Relaxed structures: Al0.875Ga0.125Sb/Al0.75Ga0.25Sb on GaSb(110)

Each layer is strained to the substrate's lattice, and an alloy is one quasirandom cell.

A superlattice of the two layers (Al52Ga12Sb64), relaxed in r2SCAN:
128
Lattice="8.6394 0 0 0 12.218 0 0 0 34.9824" pbc="T T T"
Al 0.001 0.003 1.09
Al 4.319 0.001 1.09
Sb 2.162 4.572 1.099
Sb 6.478 4.575 1.095
Al 0.002 6.116 1.092
Al 4.318 6.115 1.091
Sb 2.16 10.677 1.082
Sb 6.48 10.681 1.094
Sb -0.001 1.516 3.282
Sb 4.32 1.51 3.29
Al 2.161 3.056 3.289
Al 6.478 3.055 3.285
Sb 0 7.633 3.282
Sb 4.319 7.629 3.28
Al 2.162 9.173 3.278
Al 6.476 9.171 3.287
Ga 4.322 0 5.473
Al 8.638 0.006 5.474
Sb 2.159 4.579 5.474
Sb 6.48 4.575 5.47
Al 4.322 6.118 5.471
Al 8.636 6.119 5.471
Sb 2.166 10.69 5.467
Sb 6.474 10.684 5.481
Sb 0 1.521 7.659
Sb 4.319 1.514 7.651
Al 2.162 3.058 7.656
Al 6.478 3.057 7.656
Sb 4.325 7.635 7.658
Sb 8.633 7.639 7.657
Al 2.162 9.175 7.656
Ga 6.476 9.172 7.657
Al 4.321 0.001 9.844
Al 8.638 0.002 9.844
Sb 2.162 4.575 9.846
Sb 6.477 4.571 9.847
Al 4.322 6.116 9.845
Al 8.636 6.117 9.845
Sb 2.159 10.684 9.847
Sb 6.479 10.677 9.839
Sb 4.321 1.51 12.044
Sb 8.637 1.517 12.034
Al 2.161 3.057 12.038
Al 6.477 3.056 12.038
Sb 0 7.632 12.037
Sb 4.319 7.628 12.035
Al 2.162 9.172 12.036
Al 6.476 9.17 12.035
Al -0.001 0.006 14.225
Ga 4.322 0 14.228
Sb 2.159 4.579 14.224
Sb 6.48 4.574 14.223
Al 4.323 6.118 14.225
Al 8.636 6.119 14.225
Sb 2.166 10.69 14.223
Sb 6.474 10.684 14.229
Sb 0 1.52 16.411
Sb 4.32 1.514 16.404
Al 2.162 3.057 16.406
Al 6.478 3.056 16.408
Sb 4.326 7.637 16.412
Sb 8.632 7.641 16.411
Al 2.162 9.176 16.412
Ga 6.476 9.174 16.408
Al -0.001 0.002 18.597
Al 4.321 0.001 18.597
Sb 2.162 4.576 18.592
Sb 6.478 4.572 18.596
Al 4.322 6.116 18.599
Al 8.638 6.117 18.599
Sb 2.16 10.681 18.604
Sb 6.48 10.676 18.591
Sb 0.001 1.524 20.784
Sb 4.32 1.517 20.792
Al 2.162 3.065 20.786
Al 6.478 3.064 20.789
Sb 0 7.628 20.794
Sb 4.32 7.624 20.792
Al 2.163 9.164 20.796
Al 6.477 9.165 20.785
Al 0.002 0.008 22.97
Ga 4.317 0.002 22.969
Sb 2.16 4.591 22.967
Sb 6.48 4.594 22.97
Ga 0.003 6.12 22.97
Ga 4.318 6.119 22.97
Sb 2.166 10.687 22.978
Sb 6.474 10.694 22.963
Sb 4.32 1.519 25.142
Al 2.162 3.063 25.146
Al 6.478 3.064 25.147
Sb 0.007 7.635 25.144
Sb 4.315 7.631 25.145
Ga 2.164 9.164 25.145
Al 6.478 9.171 25.143
Sb 0 1.526 25.151
Al 0.002 0.002 27.334
Al 4.318 0 27.334
Sb 2.162 4.572 27.337
Sb 6.478 4.576 27.336
Al 0.003 6.116 27.336
Al 4.317 6.115 27.336
Sb 2.16 10.672 27.329
Sb 6.48 10.679 27.337
Sb 0.002 1.522 29.523
Sb 4.318 1.515 29.532
Al 2.162 3.063 29.528
Al 6.478 3.063 29.528
Sb 0 7.628 29.532
Sb 4.32 7.624 29.529
Al 2.163 9.164 29.529
Al 6.477 9.167 29.529
Al 0.001 0.008 31.711
Ga 4.317 0.002 31.711
Sb 2.16 4.591 31.708
Sb 6.48 4.595 31.709
Ga 0.003 6.121 31.709
Ga 4.317 6.119 31.709
Sb 2.165 10.686 31.714
Sb 6.473 10.694 31.706
Sb 0 1.528 33.891
Sb 4.32 1.521 33.882
Al 2.162 3.065 33.888
Al 6.478 3.065 33.886
Sb 0.006 7.635 33.882
Sb 4.314 7.631 33.884
Ga 2.163 9.163 33.882
Al 6.477 9.17 33.884
